Relaxed structures: amorphous In61Ga32Zn7 oxide

A learned potential made each cell by melting and quenching, and DFT then relaxed it at 0 K.

A cell of the glass, with its volume free (Ga13In25O60Zn3), relaxed in r2SCAN+rVV10:
101
Lattice="10.8685 0 0 0 10.8685 0 0 0 10.8685" pbc="T T T"
In 4.263 7.528 0.134
O 6.199 0.516 0.155
In 0.11 2.721 0.222
O 8.995 1.827 0.281
O 6.004 8.515 0.529
In 2.279 10.54 0.545
In 3.425 4.648 0.666
O 9.302 7.242 0.741
O 5.158 5.743 0.89
Ga 0.927 7.382 1.107
O 8.49 9.916 1.146
O 1.195 1.285 1.213
O 1.518 4.098 1.222
In 5.166 1.875 1.369
O 0.792 9.212 1.406
O 6.842 3.254 1.537
O 2.715 6.928 1.522
O 9.699 3.772 1.702
In 6.457 9.826 2.041
O 3.644 0.453 2.07
Ga 10.08 9.884 2.118
In 8.524 2.024 2.356
O 4.102 3.397 2.438
Ga 0.213 4.618 2.554
In 6.034 4.878 2.599
O 0.173 6.451 2.587
Ga 8.823 7.194 2.561
In 2.306 2.279 2.75
O 6.63 0.882 2.889
O 7.997 5.624 3.006
O 9.918 0.567 3.052
O 7.441 8.383 3.265
O 4.693 8.895 3.372
In 3.215 7.212 3.489
O 9.946 8.515 3.488
O 0.836 3.409 3.794
O 4.928 6.128 3.884
In 3.423 10.447 4.042
O 1.893 1.005 4.429
O 8.613 2.633 4.374
O 6.196 3.924 4.598
In 6.365 1.835 4.708
In 10.592 1.551 4.766
O 2.1 6.007 4.849
In 0.341 7.224 4.842
In 6.044 7.724 4.764
O 2.337 8.687 4.822
In 8.394 4.696 4.91
O 10.404 5.303 5.125
In 8.671 9.213 5.082
O 4.513 0.96 5.156
O 2.972 3.504 5.616
Ga 1.227 4.347 5.555
In 4.512 4.856 5.583
O 7.688 6.668 5.627
O 9.236 0.204 5.847
O 6.729 9.42 5.804
Ga 3.121 1.698 6.194
O 10.238 8.438 6.194
O 0.352 2.726 6.339
O 4.428 6.932 6.356
Ga 3.06 8.164 6.481
O 6.887 1.946 6.668
O 2.096 0.483 7.174
Ga 8.202 0.783 7.231
O 8.479 4.308 7.159
O 5.785 4.922 7.32
O 4.033 9.415 7.469
Ga 6.845 3.491 7.638
O 1.212 4.954 7.559
Zn 5.988 9.289 7.581
In 7.868 6.337 7.655
O 1.747 7.827 7.739
O 4.139 2.295 7.794
In 10.396 3.692 7.946
Zn 0.427 0.916 8.042
In 10.594 8.662 8.223
Zn 4.896 6.348 8.271
O 9.455 1.451 8.412
O 9.767 6.744 8.421
O 6.934 10.825 8.399
O 6.379 7.621 8.557
Ga 2.671 10.03 8.594
Ga 1.769 6.242 8.73
In 5.415 1.209 9.156
Ga 2.902 2.317 9.19
O 1.102 2.515 9.214
O 0.84 10.157 9.153
O 6.808 2.813 9.314
O 8.868 9.243 9.28
O 3.463 6.008 9.532
O 3.381 0.544 9.713
O 9.928 4.2 9.91
O 7.811 5.768 9.941
In 8.299 0.183 10.168
Ga 9.783 6.055 10.155
O 0.752 6.568 10.31
O 2.975 8.928 10.271
In 7.645 7.93 10.358
O 4.027 2.909 10.561
In 7.949 3.789 10.731

A cell of the glass, with its volume free (Ga13In25O59Zn2), relaxed in r2SCAN+rVV10:
99
Lattice="10.8861 0 0 0 10.8861 0 0 0 10.8861" pbc="T T T"
Ga 1.719 6.725 0.313
O 5.976 8.404 0.295
O 7.706 10.653 0.331
Zn 9.616 8.595 0.373
O 9.884 4.661 0.641
In 0.211 0.691 0.694
O 4.444 3.736 0.667
O 3.286 7.653 0.678
In 5.695 10.602 0.827
O 0.348 7.667 0.96
In 2.453 3.035 1.077
O 6.804 5.262 1.148
In 4.543 5.719 1.288
O 8.315 7.491 1.254
O 9.358 1.857 1.393
O 2.187 5.162 1.363
O 10.111 10.036 1.687
In 6.482 3.128 1.84
In 8.82 5.647 2.21
O 0.913 1.913 2.273
In 8.338 0.174 2.419
O 6.355 1.091 2.36
O 3.541 1.93 2.417
Ga 3.32 8.604 2.358
In 6.64 7.961 2.525
O 4.856 9.599 2.528
O 1.988 10.043 2.452
O 4.794 6.981 2.874
In 0.366 8.637 2.898
Ga 9.966 2.653 2.981
O 8.297 3.736 3.067
Ga 2.301 0.801 3.259
In 1.303 5.571 3.279
O 10.372 6.607 3.389
O 2.192 7.51 3.364
O 5.59 3.993 3.545
O 7.288 9.629 3.539
O 0.031 3.995 3.812
O 7.624 6.539 3.831
O 9.376 1.196 3.992
In 3.991 2.894 4.19
Ga 5.555 10.367 4.194
O 2.871 4.692 4.333
O 3.928 0.438 4.5
In 4.112 6.374 4.729
O 10.3 8.941 4.719
In 7.16 4.607 4.798
O 1.805 1.767 4.896
In 9.185 7.159 5.128
O 5.21 8.865 5.414
O 6.669 0.309 5.639
In 0.57 3.333 5.646
In 8.662 1.078 5.906
O 5.698 5.723 5.887
O 8.849 5.227 6.003
Ga 2.908 0.771 6.123
O 2.881 7.145 6.13
O 4.181 2.481 6.193
O 2.001 9.995 6.184
Ga 0.275 9.451 6.257
O 7.292 2.914 6.517
O 9.903 2.58 6.767
O 8.322 8.136 6.814
In 3.656 8.879 6.922
In 6.678 9.347 6.88
O 10.053 10.739 6.989
O 1.38 4.526 7.095
In 5.811 1.542 7.237
O 0.191 7.799 7.268
O 4.23 0.004 7.438
Ga 8.472 4.11 7.426
In 3.07 3.471 7.636
O 1.95 1.576 7.735
Ga 5.544 6.113 7.671
In 1.943 6.475 7.817
Zn 0.007 1.343 8.013
O 7.249 0.145 8.174
O 3.944 5.23 8.177
O 5.6 7.957 8.166
Ga 9.516 8.073 8.212
O 6.919 5.05 8.471
O 2.943 8.149 8.813
O 4.553 2.389 8.855
O 9.563 4.033 8.915
In 3.25 0.699 9.256
O 9.019 6.771 9.451
O 9.549 9.367 9.496
Ga 8.441 10.839 9.558
O 9.894 1.196 9.717
O 1.103 5.901 9.664
In 5.519 4.036 9.754
Ga 10.227 5.454 9.896
Ga 4.426 8.197 10.001
O 5.103 6.204 10.18
O 4.22 10.184 10.352
In 7.147 6.746 10.461
O 1.856 1.565 10.573
O 6.918 2.727 10.64
In 8.934 2.941 10.581
